Relaxed structures: Pnma PbBr2(001) on P63/mmc YSF(0001)

3 cells of PbBr2(001) on 8 of YSF(0001), with [100] along [2-1-10]; the film is strained by +0.5% and −1.7% in the plane and +1.0% along its normal. The learned potential PET-MAD placed the film on the substrate, for up to three pairs of terminations. DFT then relaxed up to 6 Å on each side of the interface, with the rest of the substrate held and the rest of the film rigid, and the same atoms of each slab alone.

The interface (48 Br, 48 F, 24 Pb, 48 S and 48 Y atoms), relaxed in r2SCAN+rVV10:
216
Lattice="-4.0266 6.9743 0 -12.0799 -6.9743 0 0 0 60.48" pbc="T T F"
F -8.263 -4.506 7.898
F -14.303 -1.019 7.898
F -6.25 -1.019 7.898
F -4.237 2.468 7.898
F -10.31 -3.344 7.97
F -8.297 0.143 7.97
F -0.243 0.143 7.97
F -6.283 3.63 7.97
Y -10.305 -5.683 8.273
Y -8.291 -2.196 8.273
Y -6.278 1.291 8.273
Y -4.265 4.778 8.273
S -10.078 -5.805 10.782
S -12.053 -2.343 10.841
S -8.064 -2.318 10.782
S -10.04 1.145 10.841
S -1.987 1.145 10.841
S -6.051 1.169 10.782
S -8.027 4.632 10.841
S -4.038 4.656 10.782
Y -14.038 -3.523 12.215
Y -12.024 -0.036 12.215
Y -3.971 -0.036 12.215
Y -10.011 3.451 12.215
Y -10.12 -3.457 12.298
Y -8.106 0.03 12.298
Y -0.053 0.03 12.298
Y -6.093 3.517 12.298
S -12.08 -4.65 13.701
S -8.053 -4.65 13.701
S -14.093 -1.162 13.701
S -10.067 -1.162 13.701
S -6.04 -1.162 13.701
S -2.013 -1.162 13.701
S -8.053 2.325 13.701
S -4.027 2.325 13.701
F -10.067 -5.812 16.435
Y -12.08 -4.65 16.435
Y -8.053 -4.65 16.435
F -10.067 -3.487 16.435
F -6.04 -3.487 16.435
F -12.08 -2.325 16.435
F -8.053 -2.325 16.435
F -4.027 -2.325 16.435
Y -14.093 -1.162 16.435
Y -10.067 -1.162 16.435
Y -6.04 -1.162 16.435
Y -2.013 -1.162 16.435
F -12.08 0 16.435
F -8.053 0 16.435
F -4.027 0 16.435
F 0 0 16.435
F -10.067 1.162 16.435
F -6.04 1.162 16.435
F -2.013 1.162 16.435
Y -8.053 2.325 16.435
Y -4.027 2.325 16.435
F -6.04 3.487 16.435
F -2.013 3.487 16.435
F -4.027 4.65 16.435
S -12.08 -4.65 19.17
S -8.053 -4.65 19.17
S -14.093 -1.162 19.17
S -10.067 -1.162 19.17
S -6.04 -1.162 19.17
S -2.013 -1.162 19.17
S -8.053 2.325 19.17
S -4.027 2.325 19.17
Y -10.067 -3.487 20.612
Y -6.04 -3.487 20.612
Y -12.08 0 20.612
Y -8.053 0 20.612
Y -4.027 0 20.612
Y 0 0 20.612
Y -6.04 3.487 20.612
Y -2.013 3.487 20.612
S -10.067 -5.812 22.055
S -12.08 -2.325 22.055
S -8.053 -2.325 22.055
S -4.027 -2.325 22.055
S -10.067 1.162 22.055
S -6.04 1.162 22.055
S -2.013 1.162 22.055
S -4.027 4.65 22.055
Y -10.067 -5.812 24.789
F -12.08 -4.65 24.789
F -8.053 -4.65 24.789
F -10.067 -3.487 24.789
F -6.04 -3.487 24.789
Y -12.08 -2.325 24.789
Y -8.053 -2.325 24.789
Y -4.027 -2.325 24.789
F -14.093 -1.162 24.789
F -10.067 -1.162 24.789
F -6.04 -1.162 24.789
F -2.013 -1.162 24.789
F -12.08 0 24.789
F -8.053 0 24.789
F -4.027 0 24.789
F 0 0 24.789
Y -10.067 1.162 24.789
Y -6.04 1.162 24.789
Y -2.013 1.162 24.789
F -8.053 2.325 24.789
F -4.027 2.325 24.789
F -6.04 3.487 24.789
F -2.013 3.487 24.789
Y -4.027 4.65 24.789
S -10.075 -5.797 27.544
S -12.009 -2.366 27.508
S -9.976 1.124 27.522
S -1.956 1.144 27.503
S -7.983 4.618 27.502
S -8.109 -2.305 27.555
S -6.126 1.202 27.554
S -4.068 4.669 27.552
Y -14.081 -3.478 28.875
Y -6.03 -3.458 28.875
Y -12.03 0.002 28.868
Y -4.077 0.013 28.866
Y -16.075 0.012 29.006
Y -10.05 -3.511 29.055
Y -8.026 -0.041 29.131
Y -6.038 3.468 29.055
S -14.002 -1.169 30.383
S -5.936 -1.211 30.375
S -2.074 -1.084 30.391
S -12.001 2.294 30.437
S -3.932 2.334 30.384
S -12.161 -4.641 30.535
S -10.165 -1.211 30.491
S -8.165 2.365 30.536
Y -12.293 -1.912 32.362
Y -2.296 1.324 32.375
Y -10.244 1.954 32.537
Y -3.677 -1.912 32.552
F -4.176 0.207 32.554
F -13.686 -3.607 32.891
F -5.504 -3.038 32.932
F -11.106 -0.044 33.028
F -1.907 -0.6 33.248
F -6.477 3.434 33.152
F -13.546 -1.002 33.729
F -8.715 1.465 33.903
Br -11.049 -3.045 34.685
Br -7.181 -0.916 34.782
Br -3.306 1.786 35.023
Br -11.711 2.462 35.013
Pb -6.521 2.062 35.132
Br -11.92 -6.6 35.507
Br -3.803 -1.977 35.511
Pb -14.348 -2.261 35.622
Pb -10.049 -0.177 35.574
Pb -6.316 -2.265 37.2
Br -12.671 -0.418 37.199
Br -8.688 1.839 37.234
Br -4.797 4.151 37.204
Pb -10.401 -4.744 37.267
Pb -2.228 -0.087 37.306
Br -5.319 0.457 37.903
Br -13.231 -4.048 37.967
Br -9.288 -1.869 37.956
Br -15.311 -0.649 39.667
Br -11.284 1.649 39.713
Br -7.263 3.98 39.724
Pb -12.28 -1.27 40.33
Pb -8.254 1.055 40.33
Pb -4.227 3.38 40.33
Br -10.637 -4.116 40.443
Br -6.611 -1.792 40.443
Br -2.584 0.533 40.443
Br -13.794 -3.299 41.979
Br -9.768 -0.975 41.979
Br -5.741 1.35 41.979
Pb -12.154 -6.142 42.096
Pb -8.127 -3.817 42.096
Pb -4.1 -1.492 42.096
Br -13.148 0.235 42.771
Br -9.121 2.56 42.771
Br -5.095 4.885 42.771
Br -11.135 -3.252 44.487
Br -7.108 -0.927 44.487
Br -3.081 1.398 44.487
Pb -14.169 -2.652 45.163
Pb -10.143 -0.327 45.163
Pb -6.116 1.998 45.163
Br -11.782 -6.784 45.279
Br -7.755 -4.46 45.279
Br -3.729 -2.135 45.279
Br -12.651 -0.627 46.816
Br -8.624 1.698 46.816
Br -4.598 4.022 46.816
Pb -10.27 -4.753 46.93
Pb -6.243 -2.429 46.93
Pb -2.217 -0.104 46.93
Br -13.3 -4.159 47.603
Br -9.273 -1.834 47.603
Br -5.247 0.491 47.603
Br -15.335 -0.631 49.345
Br -11.308 1.694 49.345
Br -7.281 4.019 49.345
Br -10.71 -3.976 50.09
Br -6.683 -1.652 50.09
Br -2.657 0.673 50.09
Pb -12.296 -1.24 50.291
Pb -8.269 1.085 50.291
Pb -4.243 3.41 50.291
Pb -12.17 -6.099 51.609
Pb -8.144 -3.775 51.609
Pb -4.117 -1.45 51.609
Br -13.843 -3.213 51.931
Br -9.817 -0.888 51.931
Br -5.79 1.436 51.931
Br -13.282 0.479 52.553
Br -9.255 2.804 52.553
Br -5.229 5.128 52.553

The strained slab of Pnma PbBr2(001) alone (48 Br and 24 Pb atoms), relaxed in r2SCAN+rVV10:
72
Lattice="-4.0266 6.9743 0 -12.0799 -6.9743 0 0 0 32" pbc="T T F"
Br -11.307 -2.952 7.08
Br -7.282 -0.625 7.081
Br -3.254 1.698 7.082
Br -11.857 -6.646 7.7
Br -7.832 -4.322 7.7
Br -3.803 -1.995 7.699
Pb -14.22 -2.561 8.028
Pb -10.195 -0.235 8.028
Pb -6.167 2.092 8.026
Pb -10.315 -4.678 9.341
Pb -6.288 -2.353 9.34
Pb -2.26 -0.027 9.341
Br -12.762 -0.434 9.543
Br -8.734 1.892 9.543
Br -4.71 4.218 9.544
Br -13.345 -4.071 10.293
Br -9.317 -1.747 10.292
Br -5.292 0.577 10.29
Br -15.28 -0.721 12.076
Br -11.253 1.603 12.075
Br -7.226 3.929 12.076
Pb -12.262 -1.296 12.696
Pb -8.236 1.028 12.696
Pb -4.209 3.353 12.696
Br -10.62 -4.143 12.81
Br -6.593 -1.819 12.81
Br -2.566 0.506 12.81
Br -13.777 -3.326 14.346
Br -9.75 -1.001 14.346
Br -5.723 1.323 14.346
Pb -12.136 -6.169 14.463
Pb -8.109 -3.844 14.463
Pb -4.082 -1.519 14.463
Br -13.13 0.208 15.138
Br -9.104 2.533 15.138
Br -5.077 4.858 15.138
Br -11.117 -3.279 16.854
Br -7.09 -0.954 16.854
Br -3.064 1.371 16.854
Pb -14.152 -2.679 17.53
Pb -10.125 -0.354 17.53
Pb -6.098 1.971 17.53
Br -15.791 0.163 17.646
Br -11.764 2.488 17.646
Br -7.737 4.812 17.646
Br -12.633 -0.654 19.183
Br -8.606 1.671 19.183
Br -4.58 3.996 19.183
Pb -10.252 -4.78 19.297
Pb -6.226 -2.456 19.297
Pb -2.199 -0.131 19.297
Br -13.282 -4.186 19.97
Br -9.256 -1.861 19.97
Br -5.229 0.464 19.97
Br -15.317 -0.658 21.712
Br -11.29 1.667 21.712
Br -7.264 3.992 21.712
Br -10.692 -4.003 22.457
Br -6.665 -1.679 22.457
Br -2.639 0.646 22.457
Pb -12.278 -1.266 22.657
Pb -8.251 1.058 22.657
Pb -4.225 3.383 22.657
Pb -12.152 -6.126 23.976
Pb -8.126 -3.802 23.976
Pb -4.099 -1.477 23.976
Br -13.825 -3.24 24.298
Br -9.799 -0.915 24.298
Br -5.772 1.409 24.298
Br -13.264 0.452 24.92
Br -9.238 2.777 24.92
Br -5.211 5.101 24.92
